Relaxed point defects in SnGeSeS (Pmc21)

Each is one defect in a periodic cell, named by the atoms that it adds and removes. Nearby atoms may have rearranged, and its site needn't be the most stable one. Unless it was free, the lattice is the bulk crystal's, which may come from another functional.

One S vacancy (Ge12S11Se12Sn12, charge +2), relaxed in r2SCAN+rVV10:
47
Lattice="-3.8711 8.966 0 -11.6134 0 0 0 -4.483 11.0611" pbc="T T T"
Sn -11.69 0.391 0.001
Sn -3.953 4.905 0.03
Sn -11.757 5.031 0.04
Sn -7.737 5.006 0.034
Sn -3.945 0.435 0.111
Ge -9.573 2.044 1.866
Ge -5.715 6.172 2.62
Se -3.761 -1.084 2.727
Ge -5.805 1.624 2.723
Ge -1.825 1.61 2.744
Ge -13.502 6.029 2.738
Ge -9.641 6.187 2.674
Se -11.617 7.839 2.719
Se -3.793 3.286 2.766
Se -11.504 3.399 2.773
Se -7.636 3.425 2.794
Se -15.332 7.822 2.799
S -5.705 5.861 5.049
S -5.849 1.248 5.105
S -1.827 1.268 5.119
S -13.504 5.721 5.124
S -9.729 6.022 5.104
Sn -7.574 -0.706 5.511
Sn -3.864 3.961 5.543
Sn -11.818 -0.761 5.585
Sn -3.864 -0.397 5.574
Sn -11.544 4.042 5.585
Sn -7.767 4.282 5.69
Ge -13.554 2.787 8.233
Ge -5.844 2.808 8.245
Se -3.907 -3.315 8.283
Ge -9.677 -1.716 8.269
Ge -5.836 -1.635 8.265
Ge -1.906 -1.633 8.276
Se -11.625 1.089 8.31
Se -7.815 1.101 8.299
Se -3.937 1.079 8.281
Ge -9.687 2.828 8.335
Se -11.652 5.537 8.276
Se -3.913 5.568 8.3
S -5.888 -1.329 10.617
S -1.991 -1.309 10.631
S -13.624 3.123 10.614
S -5.887 3.154 10.635
S -9.745 -1.223 10.717
S -9.728 3.115 10.717
Sn -7.799 -4.116 11.048

One S vacancy (Ge12S11Se12Sn12, charge -2), loosely relaxed in r2SCAN+rVV10:
47
Lattice="-3.8711 8.966 0 -11.6134 0 0 0 -4.483 11.0611" pbc="T T T"
Sn -11.638 0.562 0.037
Sn -3.924 4.922 0.021
Sn -11.668 4.962 0.011
Sn -7.897 0.538 0.191
Ge -9.596 1.546 2.637
Se -7.649 3.269 2.639
Se -3.698 3.345 2.727
Ge -13.48 6.007 2.705
Ge -9.643 6.176 2.747
Ge -5.661 1.579 2.807
Ge -1.799 1.588 2.759
Se -11.448 3.281 2.777
Ge -5.783 5.953 2.766
Se -3.831 7.627 2.754
Se -7.612 7.785 2.781
Se -7.729 -1.092 2.878
S -13.502 5.698 5.04
Sn -8.859 0.469 5.069
S -1.781 1.251 5.097
S -5.603 1.465 5.114
S -5.849 5.571 5.12
S -9.59 5.744 5.072
Sn -7.799 3.74 5.365
Sn -11.52 -0.729 5.528
Sn -3.813 -0.377 5.565
Sn -3.879 3.85 5.552
Sn -11.544 4.054 5.552
Ge -9.619 -1.593 8.209
Ge -5.797 -1.642 8.215
Ge -1.879 -1.631 8.214
Se -11.585 -3.336 8.296
Se -11.637 1.1 8.289
Se -7.766 1.135 8.299
Se -3.876 1.155 8.29
Ge -13.51 2.873 8.259
Ge -5.813 2.874 8.267
Se -7.803 5.536 8.272
Se -11.638 5.615 8.25
Ge -9.664 2.904 8.39
S -9.696 -1.261 10.611
S -5.855 -1.29 10.597
S -13.603 3.227 10.642
S -5.848 3.234 10.643
S -1.984 -1.313 10.657
S -9.734 3.146 10.753
Sn -7.801 0.553 11.04
Sn -3.94 -3.984 11.055

One S vacancy (Ge12S11Se12Sn12, charge +1, atomic moments summing to 0.5 μB), relaxed in r2SCAN+rVV10:
47
Lattice="-3.8711 8.966 0 -11.6134 0 0 0 -4.483 11.0611" pbc="T T T"
Sn -7.799 0.333 0.009
Sn -11.696 0.368 0.007
Sn -3.944 4.871 0.045
Sn -11.759 5.001 0.049
Sn -3.939 0.442 0.071
Sn -7.733 4.966 0.077
Ge -9.607 1.984 1.892
Se -3.744 -1.087 2.733
Ge -5.813 1.593 2.742
Ge -13.505 6.04 2.734
Ge -5.739 6.124 2.684
Ge -9.618 6.163 2.742
Se -11.59 7.82 2.72
Ge -1.822 1.619 2.761
Se -3.798 3.283 2.761
Se -11.496 3.407 2.765
Se -7.664 3.364 2.765
Se -15.361 7.788 2.79
S -5.876 1.285 5.108
S -1.787 1.331 5.122
S -13.514 5.78 5.121
S -5.778 5.773 5.057
S -9.672 5.996 5.13
Sn -7.965 -0.397 5.439
Sn -11.404 -0.377 5.515
Sn -3.893 3.979 5.527
Sn -3.858 -0.404 5.558
Sn -11.538 4.102 5.585
Sn -7.804 4.187 5.641
Ge -13.556 2.778 8.236
Ge -5.825 2.806 8.227
Ge -9.674 -1.755 8.272
Ge -5.822 -1.645 8.262
Ge -1.901 -1.647 8.253
Se -11.621 1.08 8.306
Se -7.81 1.111 8.306
Se -3.935 1.064 8.283
Ge -9.675 2.837 8.327
Se -11.65 5.519 8.286
Se -3.902 5.548 8.303
Se -7.778 5.596 8.272
S -5.886 -1.359 10.641
S -1.983 -1.339 10.641
S -13.628 3.093 10.627
S -5.892 3.139 10.62
S -9.746 -1.25 10.712
S -9.718 3.108 10.714

One S vacancy (Ge12S11Se12Sn12, charge -1, atomic moments summing to 0.5 μB), relaxed in r2SCAN+rVV10:
47
Lattice="-3.8711 8.966 0 -11.6134 0 0 0 -4.483 11.0611" pbc="T T T"
Sn -3.956 0.437 0.027
Sn -3.926 4.92 -0.001
Sn -11.68 0.46 0.08
Sn -7.89 0.534 0.11
Sn -11.669 4.901 0.061
Ge -5.695 1.625 2.728
Se -7.606 3.324 2.705
Se -3.718 3.322 2.736
Ge -13.505 6.025 2.703
Ge -9.57 6.1 2.697
Ge -5.738 6.054 2.721
Se -11.529 7.738 2.696
Se -7.607 7.82 2.735
Ge -9.427 1.474 2.785
Ge -1.793 1.584 2.77
Se -11.362 3.197 2.808
Se -15.375 7.755 2.832
Sn -8.325 0.052 5.142
S -5.819 1.35 5.06
S -1.888 1.327 5.129
S -5.809 5.711 5.075
S -13.517 5.75 5.065
S -9.635 5.861 5.058
Sn -3.923 -0.41 5.548
Sn -7.786 4.03 5.498
Sn -3.866 3.983 5.544
Sn -11.562 4.061 5.535
Sn -11.561 -0.392 5.712
Ge -1.904 -1.661 8.198
Ge -9.663 -1.629 8.22
Ge -5.821 -1.635 8.209
Se -7.832 1.151 8.236
Ge -5.829 2.854 8.244
Se -11.658 5.612 8.231
Se -7.809 5.559 8.241
Se -3.91 1.13 8.27
Se -11.649 1.151 8.327
Ge -13.553 2.875 8.271
Ge -9.684 2.918 8.335
Se -3.897 5.582 8.286
S -9.721 -1.337 10.614
S -5.869 -1.313 10.596
S -1.98 -1.316 10.631
S -13.621 3.19 10.647
S -5.882 3.151 10.622
S -9.748 3.169 10.706
Sn -7.819 0.459 11.052

One S vacancy (Ge12S11Se12Sn12, charge -3, atomic moments summing to 0.5 μB), loosely relaxed in r2SCAN+rVV10:
47
Lattice="-3.8711 8.966 0 -11.6134 0 0 0 -4.483 11.0611" pbc="T T T"
Sn -3.95 0.409 0.001
Sn -11.618 0.496 0.067
Sn -11.641 4.933 0.054
Sn -3.918 4.862 0.055
Sn -7.805 0.344 0.339
Se -7.583 3.296 2.636
Ge -9.502 1.538 2.698
Ge -1.842 1.568 2.746
Se -11.492 3.264 2.712
Se -3.728 3.329 2.735
Ge -13.45 6.095 2.698
Ge -9.644 6.063 2.702
Se -15.374 7.831 2.702
Se -7.654 7.768 2.741
Ge -5.679 1.557 2.814
Ge -5.708 6.095 2.756
Se -11.519 7.789 2.796
S -13.482 5.811 5.023
S -1.893 1.236 5.078
S -5.739 1.321 5.093
S -9.606 5.686 5.072
S -5.707 5.857 5.103
Sn -9.509 1.35 5.376
Sn -7.701 3.843 5.414
Sn -11.588 -0.651 5.53
Sn -3.924 -0.407 5.535
Sn -11.508 3.94 5.539
Sn -3.83 4.078 5.53
Ge -5.782 -1.694 8.203
Ge -1.911 -1.687 8.238
Ge -9.579 -1.612 8.221
Se -7.703 0.987 8.243
Ge -9.629 2.721 8.223
Ge -5.776 2.801 8.244
Se -11.668 1.076 8.344
Se -3.847 1.107 8.296
Ge -13.494 2.86 8.277
Se -7.764 5.512 8.266
Se -15.454 5.596 8.283
Se -11.622 5.578 8.303
S -1.982 -1.359 10.645
S -9.683 -1.279 10.609
S -5.822 -1.344 10.585
S -5.836 3.18 10.633
S -9.705 3.064 10.662
S -13.6 3.181 10.665
Sn -7.753 0.515 11.009

One Se vacancy (Ge12S12Se11Sn12, charge +2), loosely relaxed in r2SCAN+rVV10:
47
Lattice="-3.8711 8.966 0 -11.6134 0 0 0 -4.483 11.0611" pbc="T T T"
Sn -7.8 0.509 0.037
Sn -11.689 0.439 0.083
Sn -3.947 0.391 0.111
Sn -11.731 4.624 0.216
Se -7.647 -1.083 2.694
Ge -9.6 1.643 2.675
Ge -5.738 1.633 2.704
Ge -1.883 1.619 2.737
Se -11.523 3.395 2.682
Se -7.647 3.357 2.678
Se -3.766 3.36 2.68
Ge -13.468 6.144 2.734
Ge -9.626 6.147 2.708
Ge -5.765 6.108 2.703
Se -15.412 7.829 2.719
Se -7.649 7.851 2.729
S -9.675 1.346 5.038
S -5.744 1.379 5.073
S -1.843 1.361 5.092
S -5.758 5.808 5.073
S -13.522 5.886 5.097
S -9.604 5.878 5.063
Sn -11.584 -0.49 5.444
Sn -7.73 4.045 5.439
Sn -3.845 4.026 5.42
Sn -7.725 -0.37 5.489
Sn -3.822 -0.376 5.555
Sn -11.574 4.17 5.608
Se -7.798 -3.289 8.229
Ge -9.749 -1.655 8.225
Ge -5.82 -1.609 8.24
Se -7.799 1.187 8.243
Ge -1.998 -1.913 8.254
Se -3.821 1.209 8.266
Ge -5.786 2.882 8.283
Ge -9.491 3.075 8.314
Se -7.893 5.423 8.273
Se -3.856 5.359 8.251
Ge -13.754 3.154 8.361
S -2.081 -1.554 10.592
S -9.75 -1.43 10.622
S -5.876 -1.282 10.602
S -9.792 3.127 10.618
S -5.868 3.117 10.674
S -13.581 3.201 10.679
Sn -3.932 0.437 11.051
Sn -7.851 0.465 11.05

One Se vacancy (Ge12S12Se11Sn12, charge -2), loosely relaxed in r2SCAN+rVV10:
47
Lattice="-3.8711 8.966 0 -11.6134 0 0 0 -4.483 11.0611" pbc="T T T"
Sn -7.888 4.92 0.074
Ge -1.885 1.593 2.715
Ge -5.808 1.655 2.716
Se -3.799 3.346 2.742
Ge -13.465 6.058 2.685
Se -15.404 7.813 2.673
Se -7.712 7.764 2.737
Ge -9.649 1.623 2.761
Se -11.578 3.321 2.783
Se -7.7 3.347 2.769
Ge -9.666 6.003 2.78
Ge -5.784 6.059 2.766
Se -11.528 7.788 2.755
S -1.917 1.206 5.076
S -9.689 1.292 5.124
S -5.809 1.314 5.089
S -13.563 5.817 5.109
S -5.741 5.88 5.116
S -9.769 5.758 5.175
Sn -11.645 -0.653 5.424
Sn -7.758 -0.471 5.548
Sn -3.919 -0.468 5.527
Sn -3.925 4.054 5.545
Sn -11.724 3.977 5.606
Sn -7.999 4.016 6.039
Se -0.08 -3.292 8.241
Ge -5.814 -1.423 8.192
Se -4.033 1.068 8.239
Ge -5.916 2.704 8.223
Ge -9.882 2.895 8.216
Se -7.761 -3.216 8.312
Se -3.838 -3.116 8.283
Ge -9.699 -1.562 8.255
Ge -1.868 -1.385 8.285
Se -7.953 1.066 8.309
Ge -12.326 1.861 8.384
S -13.384 3.192 10.283
S -9.675 3.417 10.54
S -9.826 -1.283 10.613
S -5.884 -1.202 10.599
S -1.959 -1.162 10.639
S -5.895 3.196 10.589
Sn -11.538 -4.138 10.879
Sn -3.94 0.607 10.945
Sn -11.674 0.676 10.861
Sn -7.807 -3.912 11.021
Sn -3.866 -3.883 11.049

One Se vacancy (Ge12S12Se11Sn12, charge +1, atomic moments summing to 0.5 μB), loosely relaxed in r2SCAN+rVV10:
47
Lattice="-3.8711 8.966 0 -11.6134 0 0 0 -4.483 11.0611" pbc="T T T"
Sn -3.932 0.441 0.017
Sn -11.699 0.456 0.015
Sn -7.766 0.493 0.058
Sn -11.68 4.722 0.154
Se -7.648 -1.083 2.708
Ge -9.608 1.65 2.69
Ge -5.757 1.643 2.727
Ge -1.888 1.613 2.714
Se -11.538 3.391 2.67
Se -7.661 3.37 2.738
Se -3.77 3.354 2.691
Ge -13.482 6.147 2.73
Ge -5.77 6.102 2.729
Ge -9.618 6.151 2.707
Se -15.42 7.832 2.723
Se -7.651 7.852 2.73
S -9.678 1.346 5.056
S -1.851 1.332 5.088
S -5.754 1.375 5.099
S -5.755 5.824 5.107
S -13.526 5.886 5.101
S -9.62 5.882 5.071
Sn -11.594 -0.493 5.458
Sn -7.731 -0.376 5.515
Sn -3.842 4.034 5.464
Sn -3.835 -0.388 5.557
Sn -7.754 4.07 5.557
Sn -11.578 4.161 5.584
Se -7.765 -3.329 8.239
Ge -1.933 -1.799 8.16
Ge -9.714 -1.668 8.24
Ge -5.792 -1.578 8.24
Se -3.898 5.397 8.247
Se -7.887 1.081 8.253
Se -3.821 1.192 8.26
Ge -9.884 2.717 8.28
Ge -5.818 2.856 8.286
Se -7.795 5.59 8.276
Ge -13.51 2.988 8.364
S -9.75 -1.438 10.635
S -2.012 -1.415 10.554
S -5.86 -1.263 10.607
S -9.767 3.162 10.58
S -5.892 3.119 10.661
S -13.567 3.226 10.676
Sn -7.845 0.452 11.047
Sn -3.895 0.452 11.041

One Se vacancy (Ge12S12Se11Sn12, charge -1, atomic moments summing to 0.5 μB), relaxed in r2SCAN+rVV10:
47
Lattice="-3.8711 8.966 0 -11.6134 0 0 0 -4.483 11.0611" pbc="T T T"
Sn -7.813 0.491 0.011
Sn -3.897 0.508 0.018
Sn -11.708 4.895 0.019
Ge -1.903 1.615 2.734
Ge -5.807 1.658 2.72
Se -3.814 3.359 2.734
Ge -13.505 6.112 2.706
Ge -9.676 6.108 2.719
Ge -5.811 6.08 2.722
Se -15.445 7.827 2.701
Se -11.561 7.846 2.739
Se -7.704 7.815 2.736
Ge -9.673 1.629 2.753
Se -11.573 3.353 2.797
Se -7.71 3.36 2.764
S -9.732 1.314 5.122
S -1.922 1.284 5.101
S -5.818 1.358 5.098
S -13.561 5.84 5.1
S -9.713 5.836 5.101
S -5.782 5.825 5.094
Sn -11.65 -0.547 5.44
Sn -3.888 4.026 5.53
Sn -7.778 -0.402 5.586
Sn -3.924 -0.396 5.612
Sn -11.644 4.094 5.632
Sn -7.818 4.113 5.726
Se -0.083 -3.318 8.224
Ge -9.741 -1.591 8.242
Ge -5.83 -1.523 8.172
Se -3.945 1.134 8.221
Ge -5.882 2.735 8.19
Ge -9.866 3.037 8.224
Se -7.792 -3.238 8.3
Se -3.884 -3.211 8.266
Ge -1.913 -1.442 8.309
Se -7.971 1.15 8.265
Ge -12.176 1.716 8.597
S -13.359 3.141 10.284
S -9.797 -1.341 10.619
S -5.898 -1.211 10.565
S -5.879 3.173 10.571
S -9.716 3.312 10.601
S -2.021 -1.294 10.686
Sn -11.516 -4.185 10.845
Sn -3.963 0.572 10.926
Sn -7.878 0.467 11.049

One Ge vacancy (Ge11S12Se12Sn12, charge -2), relaxed in r2SCAN+rVV10:
47
Lattice="-3.8711 8.966 0 -11.6134 0 0 0 -4.483 11.0611" pbc="T T T"
Sn -3.981 0.438 0.03
Sn -3.977 4.927 0.042
Sn -11.682 0.428 0.126
Sn -7.814 0.412 0.056
Sn -11.72 4.889 0.141
Sn -7.839 4.888 0.16
Ge -5.775 1.753 2.678
Ge -1.818 1.759 2.656
Se -11.503 3.35 2.67
Se -7.657 3.35 2.695
Se -3.766 3.446 2.73
Ge -13.484 6.084 2.701
Ge -9.635 6.099 2.7
Ge -5.707 6.109 2.677
Se -11.534 7.836 2.734
Se -7.661 7.807 2.716
Se -15.372 7.833 2.763
S -5.752 1.375 5.046
S -1.908 1.376 5.03
S -5.775 5.821 5.049
S -13.476 5.821 5.073
S -9.63 5.758 5.053
S -9.636 1.35 5.161
Sn -11.569 3.956 5.364
Sn -7.729 3.952 5.363
Sn -3.849 -0.395 5.477
Sn -11.532 -0.324 5.551
Sn -7.788 -0.32 5.563
Sn -3.845 4.125 5.554
Ge -9.701 2.753 8.161
Se -0.049 -3.359 8.306
Ge -5.831 -1.669 8.251
Ge -1.965 -1.65 8.261
Ge -9.676 -1.639 8.289
Se -11.7 1.065 8.316
Se -7.758 1.094 8.328
Se -3.931 1.1 8.269
Ge -13.559 2.823 8.255
Ge -5.824 2.84 8.269
Se -11.671 5.574 8.288
Se -7.803 5.567 8.281
S -13.643 3.135 10.634
S -9.772 3.148 10.602
S -9.757 -1.33 10.667
S -5.893 -1.34 10.65
S -2.04 -1.339 10.654
S -5.869 3.181 10.655

One Sn vacancy (Ge12S12Se12Sn11, charge -2), loosely relaxed in r2SCAN+rVV10:
47
Lattice="-3.8711 8.966 0 -11.6134 0 0 0 -4.483 11.0611" pbc="T T T"
Sn -7.946 0.351 0.009
Sn -3.941 4.95 0
Ge -9.623 1.608 2.675
Ge -5.713 1.641 2.711
Ge -1.892 1.616 2.697
Se -11.518 3.334 2.737
Se -7.653 3.34 2.722
Ge -13.509 6.139 2.694
Ge -9.611 6.096 2.7
Ge -5.71 6.143 2.661
Se -11.505 7.833 2.733
Se -7.647 7.829 2.733
Se -15.39 7.885 2.661
Se -3.768 3.368 2.753
S -9.633 1.318 5.06
S -1.88 1.326 5.079
S -5.748 1.368 5.092
S -9.633 5.8 5.074
S -13.477 5.859 5.074
S -5.775 5.85 5.055
Sn -11.587 -0.488 5.456
Sn -11.593 4.051 5.546
Sn -7.704 4.065 5.542
Sn -7.7 -0.399 5.578
Sn -3.839 -0.386 5.592
Sn -3.842 4.193 5.72
Ge -9.727 -1.646 8.238
Ge -1.904 -1.643 8.244
Se -11.679 1.076 8.226
Se -7.821 1.081 8.239
Ge -9.715 2.806 8.246
Se -0.057 -3.353 8.294
Ge -5.832 -1.659 8.292
Se -3.949 1.112 8.269
Se -11.667 5.571 8.27
Se -7.789 5.596 8.259
Ge -13.583 2.851 8.376
Ge -5.849 2.869 8.376
S -9.784 -1.305 10.579
S -5.889 -1.315 10.649
S -1.996 -1.309 10.618
S -9.769 3.127 10.61
S -13.631 3.05 10.679
S -5.901 3.093 10.665
Sn -11.721 0.521 11.017
Sn -7.842 0.467 11.048
Sn -3.855 -4.131 11.058

One Sn vacancy (Ge12S12Se12Sn11, charge -1, atomic moments summing to 0.7 μB), relaxed in r2SCAN+rVV10:
47
Lattice="-3.8711 8.966 0 -11.6134 0 0 0 -4.483 11.0611" pbc="T T T"
Sn -7.937 0.307 0.018
Sn -3.854 0.311 0.013
Sn -3.928 4.927 0.014
Se -11.518 -1.058 2.648
Ge -9.635 1.622 2.675
Ge -1.896 1.634 2.7
Ge -5.724 1.672 2.712
Se -11.528 3.354 2.707
Se -7.665 3.368 2.699
Se -3.776 3.394 2.739
Ge -9.613 6.116 2.698
Ge -13.512 6.154 2.706
Ge -5.712 6.161 2.679
Se -7.654 7.847 2.725
Se -11.506 7.851 2.719
S -9.642 1.35 5.061
S -5.755 1.404 5.092
S -1.884 1.352 5.083
S -9.642 5.822 5.067
S -13.492 5.883 5.082
S -5.776 5.873 5.068
Sn -11.591 -0.469 5.433
Sn -7.703 -0.371 5.546
Sn -11.605 4.067 5.51
Sn -7.713 4.081 5.512
Sn -3.845 -0.358 5.57
Sn -3.851 4.192 5.677
Se -11.678 1.051 8.2
Se -7.828 1.058 8.22
Se -7.769 5.599 8.25
Se -0.03 -3.356 8.327
Ge -5.826 -1.657 8.307
Ge -1.894 -1.65 8.285
Ge -9.724 -1.645 8.301
Se -3.95 1.091 8.259
Ge -9.724 2.78 8.254
Se -11.662 5.581 8.252
Ge -13.589 2.819 8.38
Ge -5.856 2.834 8.372
S -9.763 -1.323 10.635
S -9.763 3.078 10.625
S -5.88 -1.338 10.668
S -1.985 -1.321 10.654
S -13.605 2.98 10.686
S -5.915 3.027 10.663
Sn -11.713 0.521 11.001
Sn -7.814 0.454 11.044

One interstitial S atom (Ge12S13Se12Sn12, charge -2), relaxed in r2SCAN+rVV10:
49
Lattice="-3.8711 8.966 0 -11.6134 0 0 0 -4.483 11.0611" pbc="T T T"
Sn -7.761 0.332 -0.001
Sn -7.781 4.963 0.026
Sn -11.589 0.54 0.096
Sn -3.841 0.641 0.244
S -1.858 0.927 1.971
Se -4.153 3.6 2.631
Ge -9.62 6.06 2.612
Ge -9.532 1.571 2.711
Ge -5.762 1.668 2.668
Se -7.676 3.315 2.736
Ge -13.424 5.963 2.718
Ge -5.746 5.969 2.652
Se -15.29 7.618 2.675
Se -11.542 7.747 2.724
Se -11.183 3.405 2.811
Se -7.769 7.703 2.766
Ge -1.875 2.544 3.533
S -5.721 1.303 5.027
S -9.627 5.784 5.025
S -9.61 1.215 5.07
S -13.399 5.811 5.099
S -5.754 5.825 5.053
S -1.837 0.917 5.378
Sn -11.495 -0.701 5.481
Sn -3.897 -0.626 5.489
Sn -7.659 -0.45 5.543
Sn -3.77 4.081 5.507
Sn -11.498 4.004 5.566
Sn -7.711 4.091 5.591
Ge -5.795 -1.672 8.209
Ge -9.613 -1.631 8.245
Ge -1.89 -1.607 8.175
Se -3.93 1.12 8.221
Ge -13.499 2.746 8.211
Se -15.459 5.615 8.208
Se -7.73 5.622 8.219
Se -11.57 1.041 8.261
Se -7.71 1.163 8.274
Ge -9.653 2.831 8.298
Ge -5.783 2.936 8.258
Se -11.622 5.545 8.263
S -1.986 -1.214 10.538
S -9.691 -1.266 10.607
S -5.855 -1.29 10.572
S -13.526 3.011 10.595
S -9.71 3.083 10.647
S -5.825 3.303 10.603
Sn -3.932 0.543 10.945
Sn -11.642 0.596 11.044

One interstitial S atom (Ge12S13Se12Sn12, charge -1, atomic moments summing to 0.7 μB), loosely relaxed in r2SCAN+rVV10:
49
Lattice="-3.8711 8.966 0 -11.6134 0 0 0 -4.483 11.0611" pbc="T T T"
Sn -7.756 0.32 0.008
Sn -11.577 0.518 0.04
Sn -7.772 4.946 0.024
Sn -3.895 0.586 0.096
S -1.9 0.796 1.861
Ge -9.539 1.583 2.712
Ge -5.726 1.652 2.685
Se -7.633 3.322 2.73
Se -4.013 3.595 2.715
Ge -13.426 5.981 2.724
Ge -9.618 6.012 2.68
Ge -5.734 5.984 2.692
Se -15.282 7.646 2.691
Se -11.502 7.754 2.733
Se -11.273 3.418 2.833
Se -7.756 7.636 2.782
Ge -1.865 2.404 3.333
S -5.713 1.31 5.041
S -9.6 1.255 5.071
S -13.418 5.794 5.107
S -9.624 5.782 5.076
S -5.76 5.835 5.081
S -1.86 1.112 5.316
Sn -11.509 -0.598 5.461
Sn -3.882 -0.573 5.502
Sn -7.662 -0.442 5.545
Sn -7.704 4.071 5.596
Sn -3.827 4.13 5.62
Sn -11.507 4.036 5.657
Se -11.598 -3.308 8.207
Ge -5.787 -1.66 8.233
Ge -1.899 -1.577 8.183
Se -11.592 1.039 8.244
Se -3.923 1.113 8.226
Ge -13.505 2.766 8.237
Ge -5.796 2.9 8.227
Se -7.728 5.628 8.194
Ge -9.609 -1.61 8.252
Se -7.718 1.138 8.269
Ge -9.656 2.809 8.282
Se -11.617 5.566 8.275
S -1.984 -1.216 10.546
S -9.694 -1.271 10.613
S -5.84 -1.298 10.598
S -13.528 3 10.614
S -9.723 3.046 10.634
S -5.829 3.261 10.556
Sn -3.922 0.547 10.951
Sn -11.649 0.589 11.04

One interstitial Se atom (Ge12S12Se13Sn12, charge -2), loosely relaxed in r2SCAN+rVV10:
49
Lattice="-3.8711 8.966 0 -11.6134 0 0 0 -4.483 11.0611" pbc="T T T"
Sn -7.729 0.526 0.026
Sn -4.01 0.248 0.056
Sn -11.725 0.586 0.06
Sn -3.992 4.949 0.085
Se -9.696 2.495 0.323
Ge -5.737 1.627 2.746
Ge -1.912 1.599 2.744
Ge -9.569 1.724 2.745
Ge -13.479 6.071 2.685
Se -11.482 -1.119 2.8
Se -3.785 3.338 2.823
Ge -9.659 5.94 2.786
Ge -5.77 6.034 2.841
Se -11.541 7.713 2.781
Se -7.71 7.688 2.839
Se -7.566 3.425 2.917
Se -11.567 3.314 2.953
S -5.771 1.268 5.105
S -1.981 1.255 5.099
S -13.515 5.682 5.07
S -9.661 5.666 5.182
S -5.788 5.822 5.224
S -9.662 1.257 5.501
Sn -11.631 -0.45 5.577
Sn -7.749 -0.49 5.57
Sn -3.904 -0.495 5.647
Sn -11.589 3.887 5.674
Sn -7.717 3.957 5.697
Sn -3.895 4.029 5.672
Ge -9.674 -1.838 7.567
Se -7.305 1.012 8.219
Se -12.264 1.319 8.218
Ge -9.724 2.145 8.198
Se -0.073 -3.235 8.322
Ge -2.087 -1.655 8.284
Ge -5.749 -1.65 8.328
Ge -5.783 2.888 8.322
Ge -13.79 3.159 8.32
Se -7.743 -3.333 8.35
Se -3.894 1.26 8.351
Se -7.794 5.484 8.391
S -9.926 -0.073 9.219
S -9.694 2.921 10.641
S -5.814 -1.33 10.687
S -2.061 -1.299 10.664
S -5.939 3.009 10.712
S -13.637 3.292 10.705
Sn -7.896 0.535 10.941
Sn -11.848 0.653 10.884

One interstitial Se atom (Ge12S12Se13Sn12, charge -1, atomic moments summing to 0.7 μB), loosely relaxed in r2SCAN+rVV10:
49
Lattice="-3.8711 8.966 0 -11.6134 0 0 0 -4.483 11.0611" pbc="T T T"
Sn -3.98 0.272 0.068
Sn -11.71 0.564 0.076
Sn -3.984 4.909 0.094
Se -9.547 2.38 0.354
Ge -1.908 1.608 2.745
Ge -5.764 1.653 2.738
Ge -13.493 6.112 2.684
Se -11.575 7.801 2.745
Se -11.484 -1.091 2.79
Ge -9.58 1.76 2.841
Se -3.793 3.34 2.803
Ge -9.654 6.012 2.766
Ge -5.773 6.07 2.842
Se -7.697 7.739 2.83
Se -11.566 3.349 2.899
Se -7.579 3.462 2.939
S -5.784 1.286 5.093
S -1.969 1.29 5.101
S -13.518 5.725 5.073
S -9.669 5.738 5.16
S -5.785 5.856 5.223
Sn -7.757 -0.456 5.549
S -9.663 1.31 5.499
Sn -3.903 -0.465 5.647
Sn -11.638 -0.428 5.579
Sn -11.591 3.943 5.645
Sn -3.899 4.047 5.636
Sn -7.727 4.007 5.701
Ge -9.699 -1.839 7.603
Se -7.316 0.991 8.225
Se -12.247 1.235 8.224
Ge -9.724 2.097 8.245
Se -7.752 -3.346 8.338
Se -0.068 -3.282 8.314
Ge -5.761 -1.665 8.311
Ge -2.093 -1.697 8.286
Se -3.917 1.253 8.335
Ge -5.799 2.891 8.323
Ge -13.779 3.09 8.26
Se -7.82 5.459 8.397
S -9.903 -0.156 9.345
S -5.818 -1.362 10.678
S -2.056 -1.341 10.677
S -9.718 2.933 10.67
S -5.936 3.013 10.707
S -13.649 3.227 10.655
Sn -11.9 0.655 10.918
Sn -7.73 -4.121 11.027
Sn -7.811 0.5 10.956

One interstitial Ge atom (Ge13S12Se12Sn12, charge +4), relaxed in r2SCAN+rVV10:
49
Lattice="-3.8711 8.966 0 -11.6134 0 0 0 -4.483 11.0611" pbc="T T T"
Sn -3.943 0.566 0.02
Sn -7.775 0.537 0.074
Sn -3.985 8.764 0.067
Sn -7.734 4.934 0.205
Sn -4.021 4.9 0.199
Ge -11.685 2.409 0.505
Se -11.518 -1.085 2.678
Se -7.647 -1.086 2.695
Se -3.776 -1.069 2.731
Ge -5.76 1.61 2.748
Se -11.537 3.246 2.734
Se -7.659 3.336 2.741
Se -3.782 3.304 2.728
Ge -13.442 6.124 2.683
Ge -9.605 6.175 2.722
Ge -5.787 6.162 2.725
Ge -9.525 1.538 2.817
Ge -2.007 1.478 2.853
S -9.624 1.391 5.137
S -5.765 1.371 5.111
S -13.565 5.918 5.052
S -9.627 5.895 5.079
S -5.737 5.864 5.062
S -1.925 1.345 5.167
Sn -7.725 4.105 5.529
Sn -3.857 4.059 5.478
Sn -11.583 -0.352 5.619
Sn -7.714 -0.38 5.58
Sn -3.889 -0.437 5.57
Sn -11.617 4.301 5.746
Ge -9.809 -1.815 8.109
Ge -1.867 -1.794 8.118
Ge -5.842 2.649 8.131
Ge -13.638 2.782 8.068
Ge -5.757 -1.587 8.246
Se -11.617 1.211 8.2
Ge -9.594 2.882 8.161
Se -7.843 1.025 8.32
Se -3.904 0.991 8.323
Se -11.663 5.605 8.27
Se -7.751 5.604 8.278
Se -3.941 5.383 8.38
S -9.85 -1.191 10.54
S -1.856 -1.126 10.545
S -13.522 3.119 10.518
S -6.026 3.023 10.619
S -9.729 3.254 10.582
S -5.886 -1.352 10.664
Sn -11.552 1.097 10.937
